Relaxed structures from a DFT study of SiH4 adsorbed on Ir(111) precovered with 13.6 F per nm²

They can include metastable forms and reference structures, such as a clean host or a free molecule. Learned potentials proposed many of the starting structures, and made any amorphous part.

A slab (F14H4Ir96Si), relaxed in rev-vdW-DF2 with the first 64 atoms held:
115
Lattice="10.9144 0 0 -5.4572 9.4522 0 0 0 32.5" pbc="T T F"
Ir 1.364 0.788 6
Ir 4.093 0.788 6
Ir 6.822 0.788 6
Ir 9.55 0.788 6
Ir 0 3.151 6
Ir 2.729 3.151 6
Ir 5.457 3.151 6
Ir 8.186 3.151 6
Ir -1.364 5.514 6
Ir 1.364 5.514 6
Ir 4.093 5.514 6
Ir 6.822 5.514 6
Ir -2.729 7.877 6
Ir 0 7.877 6
Ir 2.729 7.877 6
Ir 5.457 7.877 6
Ir 0 0 8.228
Ir 2.729 0 8.228
Ir 5.457 0 8.228
Ir 8.186 0 8.228
Ir -1.364 2.363 8.228
Ir 1.364 2.363 8.228
Ir 4.093 2.363 8.228
Ir 6.822 2.363 8.228
Ir -2.729 4.726 8.228
Ir 0 4.726 8.228
Ir 2.729 4.726 8.228
Ir 5.457 4.726 8.228
Ir -4.093 7.089 8.228
Ir -1.364 7.089 8.228
Ir 1.364 7.089 8.228
Ir 4.093 7.089 8.228
Ir 0 1.575 10.456
Ir 2.729 1.575 10.456
Ir 5.457 1.575 10.456
Ir 8.186 1.575 10.456
Ir -1.364 3.938 10.456
Ir 1.364 3.938 10.456
Ir 4.093 3.938 10.456
Ir 6.822 3.938 10.456
Ir -2.729 6.301 10.456
Ir 0 6.301 10.456
Ir 2.729 6.301 10.456
Ir 5.457 6.301 10.456
Ir -4.093 8.665 10.456
Ir -1.364 8.665 10.456
Ir 1.364 8.665 10.456
Ir 4.093 8.665 10.456
Ir 1.364 0.788 12.684
Ir 4.093 0.788 12.684
Ir 6.822 0.788 12.684
Ir 9.55 0.788 12.684
Ir 0 3.151 12.684
Ir 2.729 3.151 12.684
Ir 5.457 3.151 12.684
Ir 8.186 3.151 12.684
Ir -1.364 5.514 12.684
Ir 1.364 5.514 12.684
Ir 4.093 5.514 12.684
Ir 6.822 5.514 12.684
Ir -2.729 7.877 12.684
Ir 0 7.877 12.684
Ir 2.729 7.877 12.684
Ir 5.457 7.877 12.684
Ir 2.74 0.006 14.938
Ir -1.36 2.38 14.883
Ir 1.382 2.366 14.932
Ir 6.816 2.366 14.931
Ir -2.719 4.72 14.949
Ir 0.012 4.722 14.95
Ir -1.358 7.086 14.947
Ir 1.374 7.081 14.95
Ir 4.1 7.072 14.932
Ir 6.822 7.077 14.938
Ir -5.44 9.443 14.877
Ir 0.01 9.447 14.949
Ir 2.716 9.441 14.883
Ir 4.097 2.36 14.957
Ir 2.737 4.721 14.963
Ir 5.462 4.724 14.957
Ir 8.229 1.55 17.03
Ir -0.019 1.546 17.076
Ir 2.713 1.564 17.106
Ir 5.494 1.565 17.1
Ir -1.356 3.897 17.104
Ir 1.362 3.915 17.109
Ir 4.107 3.93 17.105
Ir 6.848 3.912 17.1
Ir -2.729 6.304 17.088
Ir 0.007 6.297 17.094
Ir 2.747 6.315 17.108
Ir 5.459 6.321 17.105
Ir -4.116 8.678 17.075
Ir -1.366 8.664 17.087
Ir 1.404 8.678 17.103
Ir 4.108 8.696 17.076
H -0.003 1.591 18.673
H 4.074 8.659 18.673
F 2.729 1.558 19.015
F 5.515 1.563 19
F -1.374 3.872 19.011
F 1.372 3.922 19.006
F 4.114 3.926 18.997
F 6.861 3.894 19
F -2.725 6.312 18.997
F 0.008 6.297 18.988
F 2.746 6.303 19.006
F 5.47 6.309 19.014
F -1.366 8.657 18.994
F 1.418 8.707 19.011
F -4.154 8.701 19.334
Si -3.806 8.487 20.947
H -3.899 7.046 21.229
H -2.546 9.192 21.226
F -5.023 9.254 21.635

A slab (F14H4Ir96Si), relaxed in rev-vdW-DF2 with the first 64 atoms held:
115
Lattice="10.9144 0 0 -5.4572 9.4522 0 0 0 32.5" pbc="T T F"
Ir 1.364 0.788 6
Ir 4.093 0.788 6
Ir 6.822 0.788 6
Ir 9.55 0.788 6
Ir 0 3.151 6
Ir 2.729 3.151 6
Ir 5.457 3.151 6
Ir 8.186 3.151 6
Ir -1.364 5.514 6
Ir 1.364 5.514 6
Ir 4.093 5.514 6
Ir 6.822 5.514 6
Ir -2.729 7.877 6
Ir 0 7.877 6
Ir 2.729 7.877 6
Ir 5.457 7.877 6
Ir 0 0 8.228
Ir 2.729 0 8.228
Ir 5.457 0 8.228
Ir 8.186 0 8.228
Ir -1.364 2.363 8.228
Ir 1.364 2.363 8.228
Ir 4.093 2.363 8.228
Ir 6.822 2.363 8.228
Ir -2.729 4.726 8.228
Ir 0 4.726 8.228
Ir 2.729 4.726 8.228
Ir 5.457 4.726 8.228
Ir -4.093 7.089 8.228
Ir -1.364 7.089 8.228
Ir 1.364 7.089 8.228
Ir 4.093 7.089 8.228
Ir 0 1.575 10.456
Ir 2.729 1.575 10.456
Ir 5.457 1.575 10.456
Ir 8.186 1.575 10.456
Ir -1.364 3.938 10.456
Ir 1.364 3.938 10.456
Ir 4.093 3.938 10.456
Ir 6.822 3.938 10.456
Ir -2.729 6.301 10.456
Ir 0 6.301 10.456
Ir 2.729 6.301 10.456
Ir 5.457 6.301 10.456
Ir -4.093 8.665 10.456
Ir -1.364 8.665 10.456
Ir 1.364 8.665 10.456
Ir 4.093 8.665 10.456
Ir 1.364 0.788 12.684
Ir 4.093 0.788 12.684
Ir 6.822 0.788 12.684
Ir 9.55 0.788 12.684
Ir 0 3.151 12.684
Ir 2.729 3.151 12.684
Ir 5.457 3.151 12.684
Ir 8.186 3.151 12.684
Ir -1.364 5.514 12.684
Ir 1.364 5.514 12.684
Ir 4.093 5.514 12.684
Ir 6.822 5.514 12.684
Ir -2.729 7.877 12.684
Ir 0 7.877 12.684
Ir 2.729 7.877 12.684
Ir 5.457 7.877 12.684
Ir 1.355 2.368 14.91
Ir 4.114 2.369 14.912
Ir 6.832 2.357 14.945
Ir 9.552 2.357 14.945
Ir 0 4.73 14.941
Ir 2.735 4.725 14.94
Ir 5.47 4.728 14.941
Ir 8.193 4.712 14.933
Ir -1.346 7.086 14.928
Ir 1.372 7.085 14.947
Ir 4.095 7.086 14.946
Ir 6.816 7.086 14.927
Ir -5.454 9.45 14.941
Ir -2.723 9.427 14.909
Ir 2.734 9.45 14.95
Ir 0.008 9.45 14.94
Ir 2.735 1.569 17.028
Ir 0.031 1.571 17.088
Ir 5.443 1.572 17.088
Ir 8.194 1.572 17.098
Ir -1.358 3.942 17.091
Ir 1.382 3.915 17.086
Ir 4.094 3.918 17.09
Ir 6.832 3.941 17.094
Ir -2.721 6.301 17.107
Ir -0.004 6.298 17.092
Ir 2.736 6.293 17.092
Ir 5.477 6.297 17.09
Ir -4.068 8.666 17.09
Ir -1.374 8.671 17.088
Ir 1.366 8.662 17.094
Ir 4.106 8.662 17.095
H -2.714 6.302 18.828
F 0.062 1.572 18.989
F 5.417 1.572 18.989
F 8.198 1.571 18.99
F -1.334 3.922 18.998
F 1.399 3.889 18.988
F 4.079 3.885 18.991
F 6.818 3.924 19
F 0.024 6.287 18.997
F 2.739 6.288 18.984
F 5.457 6.288 18.996
F -4.049 8.719 19.004
F -1.384 8.717 19.003
F 1.366 8.66 18.988
F 4.114 8.659 18.988
Si -2.716 6.304 20.499
H -2.72 4.86 20.806
H -3.964 7.031 20.805
H -1.463 7.023 20.805

A slab (F14H4Ir96Si), relaxed in rev-vdW-DF2 with the first 64 atoms held:
115
Lattice="10.9144 0 0 -5.4572 9.4522 0 0 0 32.5" pbc="T T F"
Ir 1.364 0.788 6
Ir 4.093 0.788 6
Ir 6.822 0.788 6
Ir 9.55 0.788 6
Ir 0 3.151 6
Ir 2.729 3.151 6
Ir 5.457 3.151 6
Ir 8.186 3.151 6
Ir -1.364 5.514 6
Ir 1.364 5.514 6
Ir 4.093 5.514 6
Ir 6.822 5.514 6
Ir -2.729 7.877 6
Ir 0 7.877 6
Ir 2.729 7.877 6
Ir 5.457 7.877 6
Ir 0 0 8.228
Ir 2.729 0 8.228
Ir 5.457 0 8.228
Ir 8.186 0 8.228
Ir -1.364 2.363 8.228
Ir 1.364 2.363 8.228
Ir 4.093 2.363 8.228
Ir 6.822 2.363 8.228
Ir -2.729 4.726 8.228
Ir 0 4.726 8.228
Ir 2.729 4.726 8.228
Ir 5.457 4.726 8.228
Ir -4.093 7.089 8.228
Ir -1.364 7.089 8.228
Ir 1.364 7.089 8.228
Ir 4.093 7.089 8.228
Ir 0 1.575 10.456
Ir 2.729 1.575 10.456
Ir 5.457 1.575 10.456
Ir 8.186 1.575 10.456
Ir -1.364 3.938 10.456
Ir 1.364 3.938 10.456
Ir 4.093 3.938 10.456
Ir 6.822 3.938 10.456
Ir -2.729 6.301 10.456
Ir 0 6.301 10.456
Ir 2.729 6.301 10.456
Ir 5.457 6.301 10.456
Ir -4.093 8.665 10.456
Ir -1.364 8.665 10.456
Ir 1.364 8.665 10.456
Ir 4.093 8.665 10.456
Ir 1.364 0.788 12.684
Ir 4.093 0.788 12.684
Ir 6.822 0.788 12.684
Ir 9.55 0.788 12.684
Ir 0 3.151 12.684
Ir 2.729 3.151 12.684
Ir 5.457 3.151 12.684
Ir 8.186 3.151 12.684
Ir -1.364 5.514 12.684
Ir 1.364 5.514 12.684
Ir 4.093 5.514 12.684
Ir 6.822 5.514 12.684
Ir -2.729 7.877 12.684
Ir 0 7.877 12.684
Ir 2.729 7.877 12.684
Ir 5.457 7.877 12.684
Ir 0.012 0 14.95
Ir 5.444 0.01 14.911
Ir 8.207 0.01 14.912
Ir -1.355 2.365 14.949
Ir 4.1 2.361 14.947
Ir 6.828 2.361 14.945
Ir 0.003 4.718 14.943
Ir 2.735 4.699 14.913
Ir 5.463 4.723 14.944
Ir -4.082 7.087 14.95
Ir -1.365 7.085 14.943
Ir 1.356 7.078 14.878
Ir 4.116 7.094 14.911
Ir 1.368 2.355 14.951
Ir -2.722 4.725 14.95
Ir -2.728 9.448 14.952
Ir 2.721 6.324 17.031
Ir 1.388 8.635 17.03
Ir 5.478 1.55 17.09
Ir 0.006 1.569 17.101
Ir 2.743 1.572 17.098
Ir 8.186 1.551 17.097
Ir -1.351 3.939 17.097
Ir 6.824 3.933 17.094
Ir 1.384 3.955 17.099
Ir 4.087 3.955 17.091
Ir -2.715 6.301 17.099
Ir 0.044 6.315 17.095
Ir 5.439 6.303 17.091
Ir 4.069 8.644 17.097
Ir -4.088 8.659 17.103
Ir -1.327 8.656 17.093
F 5.493 1.528 18.988
F 8.175 1.525 18.994
F 0.008 1.566 18.991
F 2.748 1.569 18.989
F -1.346 3.94 18.987
F 6.824 3.931 18.985
F 1.403 3.977 18.996
F 4.079 3.975 18.989
F -2.709 6.299 18.988
F 5.416 6.3 18.989
F 0.128 6.363 19.003
F 4.004 8.599 19.005
F -4.086 8.656 18.993
F -1.3 8.657 18.992
H 4.184 0.922 21.543
H 2.813 2.939 21.547
H 5.246 3.117 21.503
Si 4.089 2.331 22.022
H 4.116 2.346 23.515
